Relaxed structures from a DFT study of HfCl4 adsorbed on amorphous SiO2 with 4.1 F per nm²

They can include metastable forms and reference structures, such as a clean host or a free molecule. Learned potentials proposed many of the starting structures, and made any amorphous part.

A slab (Cl4F6H6HfO54Si29), relaxed in r2SCAN+rVV10 with the first 34 atoms held:
100
Lattice="12.0481 0 0 -0.1842 12.0409 0 0 0 31" pbc="T T F"
H 6.495 8.504 5
H 1.397 2.37 5.221
H 5.891 4.253 5.189
H 11.44 11.547 5.236
O 0.269 11.591 5.618
O 0.771 2.226 5.933
O 8.161 3.645 6.092
H 10.633 4.226 6.212
Si 6.606 3.958 6.436
Si 6.571 8.685 6.449
Si 0.771 0.764 6.654
O 7.192 10.182 6.744
H 2.94 4.14 6.884
Si 9.444 3.98 7.027
O 5.941 2.668 7.147
O 7.549 7.546 7.092
O 5.076 8.57 7.086
O 2.237 0.405 7.21
O 6.488 5.182 7.481
O 9.145 0.083 7.704
O 11.695 0.874 7.784
O 9.067 5.368 7.81
O 3.884 10.753 7.875
O 9.703 2.679 7.951
Si 7.654 6.183 7.968
Si 7.948 10.878 8
Si 3.326 0.06 8.346
Si 10.2 1.178 8.301
Si 4.285 9.267 8.312
O 8.806 9.659 8.647
O 2.967 8.441 8.835
O 6.863 11.426 9.101
O 5.329 9.28 9.562
O 2.308 11.819 9.685
Si 3.014 4.298 8.33
O 3.012 5.892 8.471
O 4.472 1.163 8.659
Si 5.36 2.515 8.661
O 4.382 3.746 8.989
O 1.802 3.595 9.146
O 7.305 6.456 9.519
Si 2.846 7.025 9.578
O 6.54 2.623 9.781
O 10.352 1.094 9.901
Si 9.18 9.476 10.223
O 1.397 6.805 10.278
O 10.662 10.012 10.495
O 11.739 3.274 10.556
O 4.121 7.041 10.592
O 9.057 3.184 10.745
Si 1.307 3.316 10.666
O 9.001 7.96 10.739
Si 7.104 11.497 10.709
Si 10.463 2.362 10.914
Si 4.968 8.401 10.924
O 7.97 0.869 11.041
Si 7.625 2.443 10.967
Si 7.656 7.081 10.958
Si 1.999 0.293 11.132
O 8.144 10.346 11.1
O 1.972 1.926 11.205
O 0.309 11.827 11.335
O 6.402 7.955 11.523
O 1.697 4.588 11.627
Si 1.165 6.126 11.736
O 5.852 11.377 11.735
Si 11.42 10.608 11.79
O 4.003 9.271 11.882
O 7.964 5.922 12.033
O 11.696 6.117 12.338
O 0.262 9.366 12.316
O 2.73 11.613 12.26
O 10.716 1.825 12.406
O 7.13 2.806 12.467
O 1.919 7.179 12.731
O 10.371 11.242 12.868
Si 3.352 10.287 12.965
Cl 4.609 4.577 13.268
Si 1.138 8.483 13.357
Si 5.889 11.404 13.379
Si 10.265 0.693 13.455
Si 8.531 5.682 13.511
F 9.199 4.255 13.572
O 8.736 1.022 13.837
Si 7.393 1.92 13.809
O 6.18 0.863 13.939
Si 11.277 6.516 13.873
O 9.683 6.742 13.908
O 2.276 9.492 13.889
F 7.106 10.536 13.866
O 4.533 10.771 13.943
O 0.041 7.833 14.37
Cl 1.652 2.707 14.594
F 7.379 5.765 14.562
F 11.125 0.833 14.761
F 11.646 5.32 14.825
F 7.355 2.881 15.042
Hf 3.386 4.109 15.165
Cl 2.599 6.092 16.034
Cl 4.666 3.055 16.75

A slab (Cl4F6H6HfO54Si29), relaxed in r2SCAN+rVV10 with the first 34 atoms held:
100
Lattice="12.0481 0 0 -0.1842 12.0409 0 0 0 31" pbc="T T F"
H 6.495 8.504 5
H 1.397 2.37 5.221
H 5.891 4.253 5.189
H 11.44 11.547 5.236
O 0.269 11.591 5.618
O 0.771 2.226 5.933
O 8.161 3.645 6.092
H 10.633 4.226 6.212
Si 6.606 3.958 6.436
Si 6.571 8.685 6.449
Si 0.771 0.764 6.654
O 7.192 10.182 6.744
H 2.94 4.14 6.884
Si 9.444 3.98 7.027
O 5.941 2.668 7.147
O 7.549 7.546 7.092
O 5.076 8.57 7.086
O 2.237 0.405 7.21
O 6.488 5.182 7.481
O 9.145 0.083 7.704
O 11.695 0.874 7.784
O 9.067 5.368 7.81
O 3.884 10.753 7.875
O 9.703 2.679 7.951
Si 7.654 6.183 7.968
Si 7.948 10.878 8
Si 3.326 0.06 8.346
Si 10.2 1.178 8.301
Si 4.285 9.267 8.312
O 8.806 9.659 8.647
O 2.967 8.441 8.835
O 6.863 11.426 9.101
O 5.329 9.28 9.562
O 2.308 11.819 9.685
Si 3.006 4.297 8.329
O 3.002 5.892 8.472
O 4.472 1.162 8.658
Si 5.356 2.516 8.659
O 4.375 3.745 8.988
O 1.789 3.592 9.135
O 7.315 6.457 9.52
Si 2.846 7.026 9.58
O 6.535 2.622 9.78
O 10.352 1.105 9.903
Si 9.185 9.483 10.221
O 1.402 6.809 10.293
O 10.665 10.028 10.493
O 11.741 3.287 10.574
O 4.129 7.036 10.585
O 9.044 3.188 10.75
Si 1.314 3.318 10.665
O 9.011 7.968 10.739
Si 7.102 11.497 10.709
Si 10.458 2.378 10.909
Si 4.972 8.397 10.922
Si 7.611 2.447 10.974
Si 7.669 7.083 10.959
Si 2.007 0.292 11.135
O 7.961 0.872 11.055
O 8.152 10.355 11.099
O 1.977 1.923 11.184
O 0.317 11.824 11.36
O 6.409 7.952 11.52
O 1.738 4.587 11.612
O 5.849 11.36 11.729
Si 1.191 6.116 11.752
Si 11.418 10.608 11.797
O 3.999 9.26 11.877
O 7.999 5.93 12.033
O 0.231 9.356 12.338
O 2.748 11.612 12.254
O 10.698 1.831 12.404
O 11.726 6.083 12.365
O 7.096 2.815 12.468
O 1.93 7.188 12.737
O 10.354 11.25 12.869
Si 3.356 10.281 12.962
Si 10.223 0.698 13.426
Si 1.136 8.481 13.364
Si 5.893 11.386 13.373
F 9.2 4.217 13.544
Si 8.551 5.655 13.511
Si 7.354 1.931 13.817
O 6.172 0.845 13.926
O 8.721 1.053 13.858
Si 11.313 6.484 13.901
O 9.716 6.685 13.944
O 2.267 9.503 13.883
F 7.125 10.534 13.852
O 4.545 10.741 13.941
Cl 1.482 2.594 14.336
O 0.06 7.815 14.388
F 7.379 5.73 14.537
F 11.117 0.823 14.748
F 11.723 5.304 14.858
F 7.269 2.888 15.045
Hf 0.299 2.34 16.335
Cl 10.145 3.044 16.559
Cl 0.703 0.291 17.319
Cl 1.418 3.797 17.716

A slab (Cl4F6H6HfO54Si29), relaxed in r2SCAN+rVV10 with the first 34 atoms held:
100
Lattice="12.0481 0 0 -0.1842 12.0409 0 0 0 31" pbc="T T F"
H 6.495 8.504 5
H 1.397 2.37 5.221
H 5.891 4.253 5.189
H 11.44 11.547 5.236
O 0.269 11.591 5.618
O 0.771 2.226 5.933
O 8.161 3.645 6.092
H 10.633 4.226 6.212
Si 6.606 3.958 6.436
Si 6.571 8.685 6.449
Si 0.771 0.764 6.654
O 7.192 10.182 6.744
H 2.94 4.14 6.884
Si 9.444 3.98 7.027
O 5.941 2.668 7.147
O 7.549 7.546 7.092
O 5.076 8.57 7.086
O 2.237 0.405 7.21
O 6.488 5.182 7.481
O 9.145 0.083 7.704
O 11.695 0.874 7.784
O 9.067 5.368 7.81
O 3.884 10.753 7.875
O 9.703 2.679 7.951
Si 7.654 6.183 7.968
Si 7.948 10.878 8
Si 3.326 0.06 8.346
Si 10.2 1.178 8.301
Si 4.285 9.267 8.312
O 8.806 9.659 8.647
O 2.967 8.441 8.835
O 6.863 11.426 9.101
O 5.329 9.28 9.562
O 2.308 11.819 9.685
Si 3.006 4.298 8.329
O 3.003 5.892 8.472
O 4.472 1.162 8.658
Si 5.355 2.516 8.659
O 4.375 3.745 8.988
O 1.789 3.592 9.135
O 7.315 6.457 9.52
Si 2.846 7.026 9.58
O 6.535 2.622 9.779
O 10.352 1.105 9.903
Si 9.185 9.483 10.222
O 1.402 6.809 10.292
O 10.664 10.029 10.495
O 11.741 3.287 10.573
O 4.129 7.036 10.585
O 9.044 3.189 10.749
Si 1.314 3.318 10.664
O 9.011 7.968 10.739
Si 7.102 11.498 10.709
Si 10.457 2.378 10.909
Si 4.972 8.397 10.922
Si 7.611 2.447 10.973
Si 7.669 7.084 10.959
Si 2.006 0.293 11.135
O 7.96 0.872 11.055
O 8.151 10.355 11.099
O 1.977 1.923 11.184
O 0.316 11.826 11.36
O 6.409 7.952 11.52
O 1.738 4.587 11.612
O 5.849 11.36 11.729
Si 1.19 6.117 11.751
Si 11.417 10.61 11.799
O 3.999 9.26 11.877
O 7.998 5.931 12.033
O 0.232 9.358 12.339
O 2.747 11.612 12.254
O 10.698 1.833 12.404
O 11.725 6.084 12.364
O 7.096 2.815 12.468
O 1.93 7.189 12.737
O 10.354 11.252 12.872
Si 3.356 10.281 12.962
Si 10.223 0.7 13.428
Si 1.136 8.482 13.364
Si 5.892 11.387 13.373
F 9.199 4.217 13.543
Si 8.55 5.655 13.511
Si 7.353 1.932 13.817
O 6.171 0.846 13.926
O 8.72 1.055 13.859
Si 11.313 6.485 13.9
O 9.716 6.685 13.944
O 2.268 9.503 13.884
F 7.124 10.535 13.852
O 4.544 10.742 13.941
Cl 1.477 2.606 14.331
O 0.059 7.815 14.387
F 7.379 5.731 14.537
F 11.117 0.829 14.75
F 11.722 5.304 14.858
F 7.267 2.889 15.045
Hf 0.291 2.372 16.331
Cl 10.131 3.059 16.551
Cl 0.703 0.335 17.334
Cl 1.401 3.848 17.699
